Relaxed structures: P63/mmc La(0001) on P6/mmm AlB2(0001)

12 cells of La(0001) on 19 of AlB2(0001), with [01-10] along [7-810]; the film is strained by +0.3% and +0.3% in the plane and −0.2% along its normal. The learned potential PET-MAD placed the film on the substrate, for up to three pairs of terminations. DFT then relaxed up to 6 Å on each side of the interface, with the rest of the substrate held and the rest of the film rigid, and the same atoms of each slab alone.

The strained slab of P63/mmc La(0001) alone (La48), relaxed in r2SCAN+rVV10:
48
Lattice="-1.4942 -12.9398 0 10.4591 -7.7639 0 0 0 21.6" pbc="T T F"
La 3.107 -12.542 6.149
La 4.622 -15.954 6.183
La 9.09 -9.938 6.171
La 1.656 -9.072 6.187
La 7.617 -6.499 6.16
La 0.132 -5.613 6.155
La 8.251 -16.444 6.295
La 6.802 -13.014 6.295
La -0.689 -12.123 6.282
La 5.27 -9.513 6.293
La 3.789 -6.111 6.29
La 2.306 -2.643 6.292
La 2.851 -14.686 9.03
La 8.836 -12.109 8.993
La 1.357 -11.255 8.988
La 7.335 -8.657 9.026
La -0.146 -7.788 9.013
La 5.835 -5.208 8.979
La 8.04 -18.605 9.125
La 5.043 -11.699 9.099
La 2.06 -4.806 9.12
La 0.562 -1.338 9.118
La 6.54 -15.148 9.152
La 3.556 -8.237 9.156
La 8.368 -16.394 12.315
La 4.633 -15.963 12.315
La 6.874 -12.944 12.315
La 3.139 -12.512 12.315
La -0.597 -12.081 12.315
La 9.115 -9.925 12.315
La 5.38 -9.493 12.315
La 1.644 -9.062 12.315
La 7.621 -6.474 12.315
La 3.886 -6.043 12.315
La 0.15 -5.611 12.315
La 2.392 -2.592 12.315
La 8.11 -18.535 15.075
La 6.615 -15.085 15.075
La 2.88 -14.653 15.075
La 8.857 -12.066 15.075
La 5.121 -11.634 15.075
La 1.386 -11.203 15.075
La 7.362 -8.615 15.075
La 3.627 -8.184 15.075
La -0.108 -7.752 15.075
La 5.868 -5.164 15.075
La 2.133 -4.733 15.075
La 0.639 -1.282 15.075
